Relaxed point defects in InGa7O12 (P-1)

Each is one defect in a periodic cell, named by the atoms that it adds and removes. Nearby atoms may have rearranged, and its site needn't be the most stable one. Unless it was free, the lattice is the bulk crystal's, which may come from another functional.

Ga in place of one O atom (Ga43In6O71, charge +1), loosely relaxed in r2SCAN:
120
Lattice="-5.5299 1.9304 8.0028 -6.7356 5.2293 -8.0212 -10.6785 -7.115 -0.0168" pbc="T T T"
O -16.571 -2.47 -6.995
Ga -10.724 2.736 -6.36
Ga -12.608 0.013 -6.319
O -13.74 1.736 -6.219
O -14.31 -1.025 -5.882
Ga -17.817 -1.994 -5.687
In -15.673 0.708 -5.723
O -9.12 2.547 -5.5
O -17.336 -0.371 -4.97
O -11.83 3.378 -5.028
O -9.621 -0.481 -4.81
O -12.361 0.557 -4.467
Ga -14.321 -2.188 -4.424
Ga -5.693 2.231 -4.354
Ga -13.271 2.278 -4.331
O -6.987 3.865 -4.306
O -15.028 1.393 -3.762
O -12.695 -2.346 -3.656
Ga -18.442 0.286 -3.65
O -7.421 1.383 -3.729
Ga -8.716 3.014 -3.678
Ga -10.77 0.331 -3.615
O -9.616 4.742 -3.537
O -15.437 -1.43 -3.182
O -2.593 1.918 -3.001
O -10.158 1.937 -2.945
In -9.386 -2.469 -2.489
O -12.905 2.715 -2.491
O -5.313 2.67 -2.517
Ga -14.917 0.146 -2.386
Ga -7.249 0.139 -2.364
In -16.968 -2.605 -2.318
O -18.335 -0.863 -2.174
O -10.694 -0.828 -2.136
O -11.353 -3.453 -1.946
Ga -12.443 -1.859 -1.77
O -15.795 3.548 -1.801
O -8.171 3.535 -1.761
Ga -14.399 -4.622 -1.665
Ga -9.349 5.259 -1.693
O -13.323 -0.187 -1.551
Ga -11.302 2.55 -1.626
O -5.66 -0.202 -1.534
O -20.978 -0.122 -1.48
O -8.505 0.592 -1.059
O -16.124 0.701 -1.105
O -13.929 -2.931 -1.046
O -10.838 4.229 -0.969
Ga -11.327 -4.761 -0.542
Ga -9.092 -4.433 -0.367
O -8.961 -2.259 -0.352
Ga -15.601 2.33 -0.406
Ga -8.015 2.26 -0.395
O -16.624 -1.999 -0.326
Ga -10.024 -0.373 -0.282
Ga -17.568 -0.332 -0.314
O -13.626 5.121 -0.29
Ga -2.396 -0.388 -0.246
O -18.756 1.317 -0.241
O -11.212 1.322 -0.218
O -3.614 1.318 -0.205
O -19.339 -1.315 0.192
O -11.723 -1.319 0.209
O -4.099 -1.303 0.23
Ga -20.449 0.273 0.347
Ga -12.943 0.362 0.264
Ga -5.328 0.368 0.28
O -13.936 2.024 0.296
O -6.334 2.027 0.307
Ga -14.944 -2.298 0.361
Ga -7.221 -2.3 0.378
Ga -11.928 4.894 0.375
O -12.282 -4.131 0.934
O -14.401 -0.669 1.044
O -6.817 -0.648 1.041
O -9.087 2.928 0.96
O -16.641 2.971 0.987
O -17.222 0.248 1.494
O -9.63 0.186 1.507
O -2.018 0.213 1.555
Ga -8.628 4.586 1.636
Ga -13.657 -5.221 1.699
Ga -11.678 -2.531 1.65
Ga -10.577 1.899 1.672
O -11.76 3.629 1.744
O -14.83 -3.513 1.777
O -12.26 0.907 2.135
O -4.642 0.909 2.167
Ga -15.63 -0.091 2.297
Ga -8.031 -0.121 2.346
In -13.646 2.648 2.284
In -6.016 2.617 2.325
O -17.697 -2.66 2.464
O -10.035 -2.701 2.457
O -20.466 -1.861 2.894
O -12.78 -1.907 3.03
O -7.576 1.472 3.14
O -10.303 2.444 3.521
O -13.343 -4.666 3.574
Ga -12.115 -0.257 3.582
Ga -4.493 -0.232 3.644
Ga -14.274 -2.978 3.676
O -15.523 -1.371 3.66
O -7.875 -1.371 3.71
O -15.973 -3.787 4.323
Ga -17.35 -2.162 4.268
Ga -9.597 -2.231 4.296
O -10.519 -0.527 4.434
Ga -8.706 2.192 4.401
O -13.196 0.436 4.899
O -5.602 0.481 4.923
O -11.072 -3.313 4.991
O -13.852 -2.474 5.747
In -7.182 -0.674 5.704
Ga -5.193 2.082 5.736
O -8.596 1.01 5.845
Ga -10.243 0.041 6.286
Ga -12.077 -2.679 6.367
O -6.572 2.565 6.884
O -11.656 -1.02 7.044

Ga in place of one O atom (Ga43In6O71, charge +3), loosely relaxed in r2SCAN:
120
Lattice="-5.5299 1.9304 8.0028 -6.7356 5.2293 -8.0212 -10.6785 -7.115 -0.0168" pbc="T T T"
O -16.543 -2.511 -6.973
Ga -12.695 0.026 -6.386
Ga -10.742 2.712 -6.37
O -14.409 -1.001 -5.909
Ga -17.8 -1.975 -5.704
O -9.144 2.495 -5.522
O -14.862 -3.79 -5.051
O -11.882 3.346 -5.061
O -17.312 -0.399 -4.887
O -9.623 -0.564 -4.762
O -12.429 0.528 -4.522
Ga -14.231 -2.164 -4.421
Ga -13.338 2.251 -4.356
Ga -5.707 2.258 -4.435
O -6.995 3.862 -4.35
O -15.076 1.369 -3.79
O -7.421 1.388 -3.778
Ga -10.826 0.345 -3.675
Ga -8.725 2.992 -3.712
Ga -18.422 0.326 -3.606
O -9.631 4.714 -3.561
O -12.618 -2.445 -3.53
O -15.336 -1.497 -3.123
O -10.17 1.912 -2.98
O -2.521 1.909 -2.796
In -9.249 -2.238 -2.686
O -5.472 2.655 -2.554
O -12.915 2.665 -2.508
In -17.009 -2.546 -2.396
Ga -14.927 0.146 -2.395
Ga -7.125 0.242 -2.361
O -18.343 -0.849 -2.154
O -10.713 -0.827 -2.167
O -8.172 3.542 -1.788
O -15.785 3.559 -1.785
O -11.103 -3.625 -1.67
Ga -12.379 -1.839 -1.709
Ga -3.968 2.44 -1.688
Ga -11.301 2.527 -1.652
Ga -9.36 5.224 -1.716
O -20.963 -0.159 -1.488
O -13.347 -0.223 -1.533
O -5.535 -0.111 -1.519
O -8.444 0.618 -1.084
O -16.162 0.693 -1.117
O -13.769 -3.123 -0.967
O -6.15 -2.901 -0.982
O -10.836 4.199 -0.986
O -11.527 -6.447 -0.95
Ga -12.28 -4.767 -0.705
Ga -9.499 -4.147 -0.557
O -8.98 -2.162 -0.459
O -16.568 -2.03 -0.373
Ga -15.633 2.317 -0.407
Ga -7.953 2.286 -0.411
Ga -17.575 -0.365 -0.322
Ga -9.994 -0.332 -0.308
O -13.594 5.089 -0.284
Ga -2.316 -0.44 -0.215
O -11.203 1.305 -0.242
O -18.904 1.365 -0.235
O -3.401 1.411 -0.228
O -19.312 -1.339 0.201
O -11.726 -1.339 0.19
O -4.075 -1.281 0.243
Ga -7.258 -2.26 0.342
Ga -20.466 0.207 0.321
Ga -5.316 0.32 0.347
Ga -12.945 0.362 0.264
O -13.973 1.995 0.312
O -6.238 2.036 0.271
Ga -14.909 -2.344 0.353
Ga -11.898 4.869 0.368
O -14.409 -0.701 1.039
O -6.834 -0.636 1.045
O -9.035 2.921 0.954
O -16.702 2.962 0.964
O -12.143 -4.199 1.063
O -17.286 0.241 1.48
O -9.623 0.19 1.497
O -2.029 0.192 1.592
O -7.151 -3.527 1.712
Ga -11.694 -2.506 1.67
Ga -10.539 1.91 1.66
O -11.731 3.607 1.731
Ga -8.605 4.573 1.656
Ga -13.609 -5.229 1.834
O -14.786 -3.523 1.807
O -12.228 0.912 2.11
In -9.071 -4.492 2.199
Ga -15.674 -0.112 2.247
O -4.617 0.89 2.157
In -13.648 2.608 2.289
In -5.991 2.607 2.315
Ga -8.044 -0.121 2.37
O -17.685 -2.687 2.511
O -10.053 -2.645 2.475
O -12.776 -1.857 3.055
O -7.556 1.479 3.142
O -10.243 2.489 3.53
Ga -4.522 -0.279 3.646
Ga -11.995 -0.23 3.553
O -13.342 -4.641 3.656
Ga -14.261 -2.943 3.714
O -15.545 -1.363 3.67
O -7.862 -1.385 3.712
O -15.978 -3.791 4.346
Ga -17.268 -2.222 4.302
Ga -9.59 -2.233 4.32
O -10.419 -0.478 4.432
Ga -8.659 2.196 4.428
O -13 0.528 4.891
O -5.607 0.481 4.921
O -11.116 -3.254 5.024
O -13.942 -2.361 5.741
In -7.158 -0.713 5.71
Ga -5.181 2.069 5.757
O -8.511 1.032 5.888
Ga -10.198 0.061 6.297
Ga -12.168 -2.633 6.375

Ga in place of one O atom (Ga43In6O71, charge +5), loosely relaxed in r2SCAN:
120
Lattice="-5.5299 1.9304 8.0028 -6.7356 5.2293 -8.0212 -10.6785 -7.115 -0.0168" pbc="T T T"
O -11.17 1.078 -6.971
O -16.45 -2.508 -6.868
Ga -10.698 2.728 -6.258
Ga -12.639 0.031 -6.229
O -13.827 1.678 -6.208
O -14.333 -0.958 -5.792
In -15.778 0.699 -5.672
Ga -7.104 5.046 -5.66
O -9.046 2.509 -5.504
O -14.915 -3.781 -5.003
O -17.349 -0.46 -4.89
O -9.714 -0.433 -4.832
O -11.759 3.371 -4.774
Ga -14.252 -2.157 -4.362
O -12.379 0.625 -4.366
Ga -13.407 2.254 -4.372
O -6.94 3.823 -4.255
Ga -5.602 2.298 -4.152
Ga -18.493 0.272 -3.665
O -7.307 1.334 -3.704
O -15.039 1.431 -3.668
Ga -8.561 2.897 -3.679
O -12.636 -2.398 -3.524
Ga -10.792 0.275 -3.505
O -9.771 4.561 -3.436
O -15.35 -1.413 -3.092
O -10.048 1.863 -2.918
O -2.486 1.889 -2.909
Ga -11.128 3.296 -2.693
O -5.244 2.727 -2.372
In -9.285 -2.735 -2.321
In -16.924 -2.538 -2.287
Ga -7.277 0.036 -2.342
Ga -14.878 0.168 -2.297
O -12.886 2.908 -2.272
O -18.367 -0.865 -2.173
O -10.653 -0.932 -2.089
O -11.191 -3.655 -1.753
O -8.152 3.536 -1.769
Ga -12.355 -1.902 -1.673
Ga -14.278 -4.56 -1.613
Ga -9.209 5.209 -1.575
O -5.676 -0.276 -1.528
O -21.08 -0.294 -1.427
O -13.258 -0.149 -1.449
O -8.531 0.588 -1.085
O -16.138 0.7 -1.038
O -10.953 4.222 -1.01
O -13.848 -2.89 -0.943
Ga -10.963 -4.894 -0.37
Ga -8.066 2.249 -0.414
Ga -15.745 2.366 -0.403
O -13.515 5.046 -0.449
Ga -11.838 5.882 -0.439
O -8.944 -2.183 -0.3
O -16.689 -1.988 -0.283
Ga -9.866 -0.574 -0.302
Ga -2.469 -0.366 -0.259
Ga -12.646 3.319 -0.308
Ga -17.617 -0.3 -0.25
O -18.837 1.324 -0.224
O -3.542 1.3 -0.223
O -19.384 -1.273 0.216
O -11.687 -1.28 0.237
Ga -5.362 0.338 0.247
O -13.96 2.047 0.243
O -9.27 -5.081 0.315
O -4.098 -1.353 0.28
O -6.38 1.973 0.259
Ga -7.247 -2.377 0.38
Ga -15.011 -2.297 0.367
Ga -13.092 0.147 0.41
Ga -20.478 0.47 0.4
O -12.066 -4.224 0.962
O -9.099 2.952 0.953
O -14.56 -0.679 1.127
O -6.787 -0.726 1.073
O -9.664 0.299 1.382
O -11.843 3.273 1.386
O -1.982 0.15 1.524
Ga -13.596 -5.206 1.609
Ga -11.605 -2.558 1.624
O -17.313 0.267 1.561
Ga -8.696 4.633 1.648
O -14.794 -3.548 1.717
Ga -10.522 1.956 1.798
O -4.661 0.953 2.033
O -12.253 0.802 2.056
In -6.094 2.667 2.198
Ga -8.066 -0.112 2.258
Ga -15.759 -0.097 2.419
In -13.626 2.54 2.405
O -9.995 -2.665 2.481
O -17.756 -2.634 2.473
O -12.762 -1.948 2.93
O -7.588 1.425 3.164
O -13.422 -4.804 3.542
Ga -4.427 -0.036 3.497
Ga -14.25 -2.978 3.565
O -7.889 -1.384 3.635
Ga -12.14 -0.334 3.584
O -10.294 2.523 3.568
O -15.548 -1.373 3.722
O -16.028 -3.779 4.127
Ga -9.672 -2.259 4.336
Ga -17.306 -2.189 4.296
O -10.511 -0.502 4.415
Ga -8.674 2.249 4.409
O -13.278 0.394 4.83
O -5.515 0.514 4.898
O -11.12 -3.343 5.006
In -7.312 -0.485 5.438
Ga -15.688 -4.888 5.468
O -13.903 -2.711 5.478
O -8.612 1.096 5.898
O -9.07 -1.63 6.22
Ga -12.268 -2.765 6.331
Ga -10.306 -0.029 6.312
O -11.772 -1.098 6.984
O -6.203 2.386 6.996

Ga in place of one O atom (Ga43In6O71, charge -1), loosely relaxed in r2SCAN:
120
Lattice="-5.5299 1.9304 8.0028 -6.7356 5.2293 -8.0212 -10.6785 -7.115 -0.0168" pbc="T T T"
O -5.864 4.543 -6.947
Ga -10.709 2.7 -6.448
Ga -12.71 -0.013 -6.325
O -13.906 1.574 -6.25
O -14.387 -1.045 -5.88
In -15.783 0.694 -5.729
Ga -7.12 5.07 -5.691
O -9.168 2.538 -5.495
O -11.96 3.515 -5.267
O -17.314 -0.47 -4.904
O -9.685 -0.422 -4.893
O -12.375 0.587 -4.487
Ga -14.272 -2.185 -4.416
Ga -13.389 2.242 -4.372
Ga -5.688 2.258 -4.348
O -6.983 3.837 -4.302
O -15.067 1.344 -3.732
O -7.439 1.397 -3.729
Ga -8.712 2.973 -3.673
O -12.663 -2.415 -3.556
Ga -18.41 0.269 -3.634
Ga -10.799 0.279 -3.615
O -9.62 4.677 -3.539
O -15.388 -1.483 -3.134
O -10.15 1.882 -2.954
O -2.529 1.944 -2.978
O -12.851 2.731 -2.591
O -5.23 2.703 -2.514
Ga -14.929 0.116 -2.351
Ga -7.285 0.116 -2.393
In -16.959 -2.615 -2.295
In -9.314 -2.634 -2.321
O -18.337 -0.889 -2.173
O -10.674 -0.873 -2.151
O -5.543 -0.125 -1.857
O -11.221 -3.582 -1.787
O -15.822 3.522 -1.782
O -8.178 3.538 -1.795
Ga -14.263 -4.466 -1.699
Ga -12.359 -1.853 -1.701
Ga -11.303 2.509 -1.656
Ga -9.339 5.236 -1.687
O -20.981 -0.205 -1.558
O -13.304 -0.162 -1.552
O -16.159 0.674 -1.08
O -13.868 -2.841 -0.97
O -8.409 0.621 -0.981
O -10.81 4.168 -0.995
Ga -11.025 -4.824 -0.403
Ga -15.661 2.306 -0.397
Ga -8.008 2.333 -0.385
O -9.084 -2.098 -0.311
O -16.629 -1.936 -0.336
Ga -2.321 -0.399 -0.303
Ga -17.651 -0.317 -0.298
O -18.88 1.307 -0.251
O -3.508 1.403 -0.271
O -13.542 5.114 -0.336
Ga -9.982 -0.378 -0.239
Ga -5.282 0.745 -0.165
O -11.214 1.322 -0.228
O -3.895 -1.489 0.083
O -6.247 2.422 0.133
O -19.379 -1.308 0.185
O -11.749 -1.287 0.21
O -9.346 -5.127 0.281
Ga -7.334 -2.36 0.325
Ga -20.605 0.371 0.251
Ga -12.963 0.376 0.277
O -13.958 2.056 0.262
Ga -11.877 4.85 0.341
Ga -14.982 -2.259 0.396
O -12.093 -4.158 0.952
O -16.736 2.944 0.966
O -9.097 2.96 0.961
O -14.456 -0.614 1.051
Ga -6.299 -0.613 1.304
O -17.291 0.24 1.519
O -1.968 0.215 1.494
Ga -11.651 -2.49 1.641
O -9.74 0.218 1.584
Ga -8.584 4.614 1.643
Ga -13.563 -5.19 1.7
Ga -10.596 1.931 1.674
O -11.777 3.624 1.74
O -14.774 -3.489 1.76
O -12.304 0.936 2.139
Ga -15.684 -0.087 2.334
In -6.025 2.534 2.296
In -13.659 2.654 2.27
O -17.641 -2.656 2.444
O -4.458 1.083 2.379
O -10.057 -2.705 2.506
Ga -8.119 -0.031 2.465
O -20.413 -1.874 2.932
O -12.779 -1.847 2.954
O -7.687 1.635 3.213
O -13.231 -4.611 3.528
O -10.348 2.49 3.513
Ga -14.24 -2.966 3.642
Ga -12.134 -0.234 3.597
O -15.546 -1.337 3.7
Ga -4.46 -0.205 3.657
O -7.96 -1.41 3.809
O -15.975 -3.809 4.267
Ga -17.266 -2.215 4.281
Ga -9.648 -2.245 4.343
O -10.535 -0.511 4.448
Ga -8.802 2.259 4.481
O -13.3 0.459 4.849
O -5.633 0.437 4.906
O -11.063 -3.353 5.038
O -13.866 -2.558 5.487
Ga -5.167 2.053 5.647
In -7.208 -0.711 5.712
O -8.543 1.032 5.848
Ga -12.243 -2.747 6.313
Ga -10.264 -0.002 6.336
O -11.793 -1.085 6.9
O -6.389 2.587 6.935

Ga in place of one O atom (Ga43In6O71, charge -3), loosely relaxed in r2SCAN:
120
Lattice="-5.5299 1.9304 8.0028 -6.7356 5.2293 -8.0212 -10.6785 -7.115 -0.0168" pbc="T T T"
O -5.934 4.518 -6.92
Ga -10.743 2.739 -6.361
Ga -12.618 -0.028 -6.301
O -13.636 1.738 -6.15
O -14.245 -1.044 -5.815
Ga -17.822 -1.997 -5.668
In -15.774 0.724 -5.703
O -9.1 2.57 -5.535
O -14.932 -3.803 -5.049
O -11.802 3.386 -4.998
O -9.613 -0.436 -4.874
O -17.381 -0.434 -4.826
Ga -14.279 -2.182 -4.411
O -12.343 0.528 -4.425
Ga -13.277 2.257 -4.354
Ga -5.697 2.232 -4.32
O -6.988 3.841 -4.289
O -15.054 1.407 -3.746
O -7.42 1.366 -3.735
Ga -8.712 2.984 -3.695
O -12.679 -2.397 -3.606
Ga -18.499 0.339 -3.594
Ga -10.752 0.267 -3.615
O -9.61 4.699 -3.561
O -15.396 -1.452 -3.148
O -10.166 1.919 -2.987
O -12.919 2.707 -2.512
O -5.309 2.695 -2.486
Ga -14.879 0.149 -2.408
In -16.966 -2.56 -2.334
Ga -7.309 0.1 -2.349
In -9.318 -2.703 -2.239
O -18.332 -0.861 -2.151
O -10.681 -0.883 -2.182
O -11.372 -3.526 -1.876
O -15.793 3.549 -1.791
O -8.166 3.568 -1.769
Ga -14.37 -4.612 -1.656
Ga -12.392 -1.871 -1.75
Ga -11.311 2.529 -1.675
Ga -9.338 5.23 -1.706
O -20.981 -0.287 -1.631
O -13.291 -0.184 -1.568
O -5.681 -0.165 -1.548
O -16.04 0.634 -1.08
O -0.992 0.654 -1.086
O -8.527 0.768 -1.126
O -13.947 -2.906 -1.048
O -6.109 -2.904 -0.972
O -10.852 4.178 -0.983
Ga -11.108 -4.769 -0.429
O -8.951 -1.762 -0.392
Ga -15.65 2.302 -0.408
Ga -7.996 2.34 -0.374
O -16.667 -2.019 -0.306
Ga -2.379 -0.365 -0.265
Ga -17.57 -0.308 -0.276
Ga -10.015 -0.257 -0.339
O -13.639 5.11 -0.325
Ga -8.869 -4.619 -0.154
O -11.225 1.346 -0.239
O -3.63 1.313 -0.208
O -18.455 1.364 -0.205
O -19.39 -1.272 0.2
O -11.737 -1.28 0.167
O -4.081 -1.284 0.235
Ga -7.392 -2.484 0.348
Ga -14.964 -2.268 0.346
Ga -20.603 0.333 0.286
Ga -5.372 0.312 0.298
Ga -12.953 0.356 0.262
O -13.932 2.036 0.255
O -6.34 2.01 0.334
Ga -11.953 4.842 0.351
O -12.275 -4.112 0.901
O -6.82 -0.746 1.037
O -14.431 -0.645 1.031
O -16.589 2.961 1.033
O -9.093 2.988 0.969
O -2.01 0.211 1.54
O -9.631 0.274 1.495
Ga -11.609 -2.507 1.584
O -17.2 0.186 1.569
Ga -8.642 4.656 1.644
Ga -13.639 -5.219 1.657
O -14.857 -3.507 1.736
Ga -10.58 1.923 1.686
O -11.758 3.603 1.745
O -12.267 0.914 2.133
O -4.644 0.906 2.159
Ga -8.043 -0.171 2.297
In -6.032 2.607 2.337
In -13.649 2.653 2.251
Ga -15.615 -0.106 2.362
O -17.722 -2.672 2.478
O -10.058 -2.567 2.535
O -12.789 -1.851 2.842
O -7.604 1.445 3.109
O -13.348 -4.688 3.497
O -10.309 2.458 3.534
Ga -14.245 -2.95 3.563
Ga -12.17 -0.283 3.595
O -15.553 -1.36 3.702
O -7.896 -1.359 3.721
Ga -4.49 -0.214 3.651
O -16.013 -3.808 4.279
Ga -17.315 -2.188 4.298
Ga -9.663 -2.218 4.352
O -10.548 -0.472 4.441
Ga -8.705 2.178 4.384
O -13.289 0.434 4.873
O -5.648 0.492 4.889
O -8.127 3.821 5.005
O -11.108 -3.293 5.084
O -13.708 -2.472 5.262
Ga -15.853 -5.014 5.704
In -7.203 -0.682 5.676
O -8.605 1.021 5.846
Ga -10.276 0.059 6.292
Ga -12.268 -2.664 6.469

Ga in place of one O atom (Ga43In6O71, charge +2, atomic moments summing to 0.8 μB), loosely relaxed in r2SCAN:
120
Lattice="-5.5299 1.9304 8.0028 -6.7356 5.2293 -8.0212 -10.6785 -7.115 -0.0168" pbc="T T T"
O -16.572 -2.483 -6.997
Ga -10.717 2.723 -6.37
Ga -12.648 0.018 -6.347
O -13.82 1.71 -6.255
O -14.383 -1.009 -5.911
Ga -17.817 -2.005 -5.686
In -15.715 0.713 -5.671
O -9.118 2.534 -5.51
O -11.848 3.355 -5.052
O -17.354 -0.378 -4.961
O -9.638 -0.501 -4.802
O -12.401 0.546 -4.491
Ga -14.297 -2.179 -4.428
Ga -5.684 2.239 -4.368
Ga -13.287 2.275 -4.333
O -6.982 3.86 -4.31
O -15.039 1.399 -3.741
O -7.414 1.388 -3.735
Ga -8.714 2.996 -3.685
O -12.681 -2.379 -3.618
Ga -18.456 0.288 -3.638
Ga -10.803 0.336 -3.637
O -9.617 4.724 -3.552
O -15.424 -1.429 -3.189
O -10.168 1.927 -2.96
O -2.557 1.901 -2.96
In -9.363 -2.389 -2.563
O -12.905 2.704 -2.496
O -5.309 2.67 -2.525
Ga -14.93 0.142 -2.367
Ga -7.217 0.168 -2.357
In -16.965 -2.605 -2.331
O -18.336 -0.866 -2.171
O -10.714 -0.823 -2.145
O -11.273 -3.485 -1.887
O -8.169 3.529 -1.771
O -15.795 3.555 -1.796
Ga -14.41 -4.626 -1.666
Ga -12.433 -1.862 -1.744
Ga -9.345 5.234 -1.707
Ga -11.3 2.545 -1.634
O -13.335 -0.195 -1.54
O -5.635 -0.188 -1.525
O -20.966 -0.14 -1.491
O -8.497 0.594 -1.063
O -16.155 0.709 -1.102
O -13.892 -2.955 -1.022
O -10.838 4.222 -0.973
Ga -11.414 -4.774 -0.511
Ga -9.09 -4.301 -0.4
O -8.954 -2.255 -0.385
Ga -15.612 2.333 -0.403
Ga -8.002 2.262 -0.396
O -16.612 -2 -0.339
Ga -17.581 -0.345 -0.32
Ga -10.032 -0.347 -0.293
O -13.623 5.119 -0.291
Ga -2.384 -0.394 -0.245
O -18.848 1.341 -0.239
O -11.216 1.321 -0.223
O -3.578 1.324 -0.2
O -19.327 -1.335 0.191
O -11.723 -1.325 0.204
O -4.092 -1.304 0.231
Ga -20.465 0.208 0.33
Ga -12.953 0.368 0.267
Ga -5.309 0.372 0.29
O -13.95 2.023 0.304
O -6.313 2.034 0.296
Ga -14.94 -2.302 0.357
Ga -7.208 -2.271 0.371
Ga -11.931 4.877 0.373
O -12.241 -4.135 0.989
O -14.413 -0.67 1.046
O -6.813 -0.633 1.045
O -9.077 2.923 0.959
O -16.672 2.968 0.978
O -17.267 0.247 1.487
O -9.635 0.181 1.504
O -2.009 0.218 1.55
Ga -8.615 4.572 1.645
Ga -13.657 -5.228 1.721
Ga -11.677 -2.498 1.67
Ga -10.571 1.904 1.67
O -11.754 3.622 1.745
O -14.818 -3.516 1.777
O -12.255 0.907 2.128
O -4.637 0.902 2.168
Ga -15.661 -0.092 2.278
Ga -8.037 -0.118 2.349
In -13.646 2.632 2.296
In -6.015 2.612 2.319
O -17.685 -2.665 2.475
O -10.033 -2.688 2.464
O -20.444 -1.854 2.897
O -12.782 -1.889 3.045
O -7.574 1.473 3.14
O -10.292 2.452 3.523
O -13.353 -4.658 3.587
Ga -4.499 -0.26 3.631
Ga -12.09 -0.241 3.582
Ga -14.281 -2.968 3.663
O -15.537 -1.37 3.653
O -7.871 -1.376 3.708
O -15.968 -3.789 4.327
Ga -17.328 -2.189 4.285
Ga -9.595 -2.217 4.31
O -10.498 -0.509 4.439
Ga -8.698 2.192 4.405
O -13.154 0.469 4.896
O -5.602 0.465 4.909
O -11.084 -3.304 4.988
In -7.176 -0.685 5.707
Ga -5.168 2.056 5.709
O -13.881 -2.434 5.759
O -8.568 1.023 5.86
Ga -10.227 0.051 6.297
Ga -12.088 -2.664 6.355
O -6.481 2.555 6.935
O -11.656 -1.011 7.041

Ga in place of one O atom (Ga43In6O71, charge +4, atomic moments summing to 0.7 μB), loosely relaxed in r2SCAN:
120
Lattice="-5.5299 1.9304 8.0028 -6.7356 5.2293 -8.0212 -10.6785 -7.115 -0.0168" pbc="T T T"
O -16.542 -2.509 -6.972
Ga -12.71 0.031 -6.396
Ga -10.738 2.714 -6.373
O -14.444 -1.002 -5.909
Ga -17.804 -1.987 -5.702
In -15.761 0.718 -5.624
O -9.148 2.486 -5.517
O -14.861 -3.796 -5.053
O -11.888 3.348 -5.071
O -17.337 -0.406 -4.874
O -9.634 -0.587 -4.733
O -12.45 0.541 -4.53
Ga -14.241 -2.175 -4.413
Ga -5.711 2.253 -4.438
O -6.995 3.855 -4.351
Ga -13.317 2.274 -4.325
O -7.425 1.382 -3.774
Ga -10.849 0.364 -3.678
O -15.055 1.391 -3.71
Ga -8.725 2.987 -3.709
Ga -18.444 0.328 -3.587
O -9.628 4.712 -3.566
O -12.621 -2.438 -3.539
O -15.348 -1.482 -3.13
O -10.175 1.914 -2.977
In -9.243 -2.14 -2.798
O -2.522 1.913 -2.784
O -5.486 2.651 -2.559
O -12.904 2.679 -2.492
In -17.016 -2.551 -2.4
Ga -7.099 0.253 -2.352
Ga -14.939 0.133 -2.34
O -10.725 -0.815 -2.165
O -18.347 -0.852 -2.145
O -8.174 3.532 -1.787
O -15.781 3.57 -1.774
O -11.139 -3.607 -1.704
Ga -12.387 -1.839 -1.71
Ga -3.996 2.42 -1.681
Ga -9.36 5.211 -1.723
Ga -11.292 2.534 -1.64
O -20.955 -0.159 -1.489
O -13.348 -0.227 -1.515
O -5.509 -0.097 -1.516
O -8.442 0.597 -1.082
O -16.187 0.7 -1.094
O -13.771 -3.136 -0.977
O -6.14 -2.899 -0.974
O -10.829 4.204 -0.977
O -11.486 -6.421 -0.942
Ga -12.314 -4.77 -0.736
Ga -9.542 -4.022 -0.738
O -8.984 -2.191 -0.473
O -16.557 -2.036 -0.383
Ga -15.64 2.327 -0.398
Ga -7.952 2.274 -0.411
Ga -17.576 -0.391 -0.315
Ga -10.015 -0.312 -0.306
O -13.589 5.095 -0.279
Ga -2.302 -0.438 -0.215
O -11.208 1.307 -0.234
O -18.955 1.383 -0.224
O -3.392 1.406 -0.227
O -19.301 -1.361 0.204
O -11.719 -1.347 0.191
O -4.069 -1.282 0.242
Ga -14.9 -2.348 0.342
Ga -7.256 -2.266 0.343
Ga -20.453 0.157 0.325
Ga -12.948 0.362 0.279
O -13.986 1.989 0.326
O -6.231 2.029 0.263
Ga -5.314 0.31 0.355
Ga -11.898 4.866 0.374
O -12.09 -4.217 1.034
O -14.414 -0.704 1.038
O -6.842 -0.644 1.042
O -9.035 2.904 0.952
O -16.714 2.963 0.972
O -17.314 0.242 1.48
O -9.633 0.174 1.503
O -2.024 0.186 1.589
O -7.211 -3.557 1.693
Ga -11.678 -2.522 1.666
Ga -10.54 1.907 1.665
O -11.733 3.602 1.732
Ga -8.608 4.549 1.66
Ga -13.59 -5.236 1.821
O -14.768 -3.535 1.786
O -12.231 0.909 2.114
Ga -15.692 -0.11 2.223
O -4.609 0.887 2.151
In -13.648 2.605 2.298
In -5.985 2.596 2.307
Ga -8.046 -0.123 2.371
O -17.68 -2.696 2.499
O -10.036 -2.681 2.482
O -12.761 -1.861 3.049
O -7.554 1.477 3.139
Ga -11.971 -0.235 3.546
O -10.239 2.489 3.532
O -13.342 -4.635 3.641
O -15.549 -1.367 3.646
Ga -4.517 -0.277 3.641
Ga -14.27 -2.942 3.665
O -7.855 -1.39 3.715
O -15.971 -3.782 4.335
Ga -17.279 -2.22 4.28
Ga -9.583 -2.213 4.345
O -10.398 -0.468 4.432
Ga -8.653 2.196 4.426
O -12.946 0.527 4.906
O -5.6 0.486 4.915
O -11.116 -3.25 5.027
O -13.937 -2.333 5.725
In -7.149 -0.7 5.716
Ga -5.168 2.073 5.745
O -8.493 1.043 5.893
Ga -10.186 0.069 6.305
Ga -12.161 -2.625 6.378
